Relaxed point defects in NbMo5Si2 (P-4m2)

Each is one defect in a periodic cell, named by the atoms that it adds and removes. Nearby atoms may have rearranged, and its site needn't be the most stable one. Unless it was free, the lattice is the bulk crystal's, which may come from another functional.

One interstitial H atom (HMo20Nb4Si8), relaxed in r2SCAN with the lattice free:
33
Lattice="-4.9332 -4.9297 -4.9204 -9.8663 0 -9.8407 9.8681 9.8594 -0.0018" pbc="T T T"
Mo -11.106 -2.445 -13.519
Mo -6.172 2.484 -13.518
Si -9.85 -2.443 -11.076
Mo -7.396 -1.221 -11.062
Mo -7.396 1.257 -11.062
Si -4.947 2.472 -11.075
H -3.665 4.948 -11.115
Mo -2.405 6.226 -11.062
Nb -4.932 0.018 -9.829
Nb 0.007 4.948 -9.83
Mo -6.173 -2.448 -8.599
Si -7.386 0.018 -8.603
Mo -3.693 2.487 -8.603
Mo -1.239 2.482 -8.598
Si -2.459 4.948 -8.572
Mo 1.239 7.419 -8.596
Mo -4.922 0.018 -7.37
Mo 0 4.948 -7.37
Si -4.917 -2.451 -6.156
Si -0.014 2.494 -6.154
Mo -2.481 -1.22 -6.139
Mo -2.481 1.257 -6.139
Mo 2.468 3.722 -6.142
Mo 2.468 6.174 -6.142
Mo 2.528 8.599 -6.141
Nb -0.05 0.018 -4.878
Nb 4.933 4.948 -4.923
Si -2.485 0.018 -3.66
Mo 1.24 2.479 -3.683
Si 2.455 4.948 -3.668
Mo 6.172 7.407 -3.676
Mo 4.872 4.948 -2.482
Mo -0.004 0.018 -2.437
